Relaxed crystal structures

V5Se8 (C2/m), relaxed in r2SCAN+rVV10:
{"group": "C2/m", "cell": {"a": 25.79, "b": 3.391, "c": 5.883, "beta": 102.81}, "sites": [["V", "2a", 0, 0, 0], ["V", "4i", 0.127, 0, 0.1168], ["V", "4i", 0.3732, 0, 0.3644], ["Se", "4i", 0.0637, 0, 0.7283], ["Se", "4i", 0.1894, 0, 0.855], ["Se", "4i", 0.3125, 0, 0.6468], ["Se", "4i", 0.4357, 0, 0.7638]]}

Cr5Se8 (C2/m), relaxed in r2SCAN+rVV10:
{"group": "C2/m", "cell": {"a": 18.723, "b": 3.596, "c": 8.932, "beta": 103.96}, "sites": [["Cr", "2a", 0, 0, 0], ["Cr", "4i", 0.2959, 0, 0.6584], ["Cr", "4i", 0.344, 0, 0.0256], ["Se", "4i", 0.0857, 0, 0.8183], ["Se", "4i", 0.1688, 0, 0.4986], ["Se", "4i", 0.2377, 0, 0.1572], ["Se", "4i", 0.4252, 0, 0.8415]]}

Cr5Se8 (C2/m), relaxed in r2SCAN+rVV10:
{"group": "C2/m", "cell": {"a": 24.125, "b": 3.6, "c": 6.232, "beta": 105.33}, "sites": [["Cr", "2a", 0, 0, 0], ["Cr", "4i", 0.1328, 0, 0.1203], ["Cr", "4i", 0.3734, 0, 0.3603], ["Se", "4i", 0.063, 0, 0.733], ["Se", "4i", 0.1842, 0, 0.5206], ["Se", "4i", 0.3101, 0, 0.9781], ["Se", "4i", 0.4359, 0, 0.7717]]}

Cr5Se8 (C2/m), relaxed in optB88-vdW:
{"group": "C2/m", "cell": {"a": 23.885, "b": 3.617, "c": 6.183, "beta": 105.51}, "sites": [["Cr", "2a", 0, 0, 0], ["Cr", "4i", 0.129, 0, 0.1049], ["Cr", "4i", 0.3742, 0, 0.3509], ["Se", "4i", 0.0594, 0, 0.7175], ["Se", "4i", 0.1823, 0, 0.5168], ["Se", "4i", 0.3081, 0, 0.97], ["Se", "4i", 0.4356, 0, 0.7711]]}

Nb5Te8 (C2/m), relaxed in r2SCAN+rVV10:
{"group": "C2/m", "cell": {"a": 28.586, "b": 3.677, "c": 6.49, "beta": 102.72}, "sites": [["Nb", "2a", 0, 0, 0], ["Nb", "4i", 0.127, 0, 0.1112], ["Nb", "4i", 0.3729, 0, 0.3593], ["Te", "4i", 0.0606, 0, 0.7216], ["Te", "4i", 0.1932, 0, 0.8578], ["Te", "4i", 0.3099, 0, 0.6449], ["Te", "4i", 0.4356, 0, 0.7594]]}

Nb5S8 (C2/m), relaxed in r2SCAN+rVV10:
{"group": "C2/m", "cell": {"a": 25.381, "b": 3.305, "c": 5.791, "beta": 102.48}, "sites": [["Nb", "2a", 0, 0, 0], ["Nb", "4i", 0.13, 0, 0.1308], ["Nb", "4i", 0.3708, 0, 0.361], ["S", "4i", 0.0648, 0, 0.7384], ["S", "4i", 0.1924, 0, 0.8612], ["S", "4i", 0.3085, 0, 0.6391], ["S", "4i", 0.4358, 0, 0.7554]]}

V5Te8 (C2/m), relaxed in r2SCAN+rVV10:
{"group": "C2/m", "cell": {"a": 27.379, "b": 3.722, "c": 6.441, "beta": 103.41}, "sites": [["V", "2a", 0, 0, 0], ["V", "4i", 0.1272, 0, 0.1148], ["V", "4i", 0.3727, 0, 0.3639], ["Te", "4i", 0.0627, 0, 0.7253], ["Te", "4i", 0.1917, 0, 0.8565], ["Te", "4i", 0.3103, 0, 0.6454], ["Te", "4i", 0.436, 0, 0.7644]]}
